Relaxed surfaces of InSc2Ti2Mo (P4/mmm)

Miller indices refer to the conventional cell with roughly a = 3.2 Å, c = 11.2 Å. A slab's termination, or an adsorbate's site, needn't be the most stable one. Unless it was free, the lattice is the bulk crystal's, which may come from another functional.

A (001) slab (1 In, 1 Mo, 2 Sc and 2 Ti atoms), relaxed in PBEsol with the first 2 atoms held:
6
Lattice="3.2923 0 0 0 3.2923 0 0 0 23.3957" pbc="T T F"
Mo 1.646 1.646 10.703
Ti 0 0 12.058
Sc 1.646 1.646 7.533
Ti 0 0 9.322
Sc 1.646 1.646 13.997
In 0 0 15.862

A (001) slab (4 In, 4 Mo, 8 Sc and 8 Ti atoms), relaxed in PBEsol:
24
Lattice="3.2923 0 0 0 13.1694 0 0 0 25.3851" pbc="T T F"
In 0 9.919 7.551
In 0 13.128 7.551
Sc 1.646 1.722 9.408
Sc 1.646 8.155 9.408
Sc 1.646 4.939 9.543
Sc 1.646 11.523 9.455
Ti 0 0.039 11.316
Ti 0 3.309 11.345
Ti 0 6.568 11.345
Ti 0 9.838 11.316
Mo 1.646 11.523 12.631
Mo 1.646 1.646 12.693
Mo 1.646 8.231 12.693
Mo 1.646 4.939 12.754
Ti 0 9.894 14.041
Ti 0 13.152 14.041
Ti 0 3.253 14.069
Ti 0 6.624 14.069
Sc 1.646 11.523 15.842
Sc 1.646 4.939 15.93
Sc 1.646 1.57 15.978
Sc 1.646 8.307 15.978
In 0 3.334 17.834
In 0 6.543 17.834
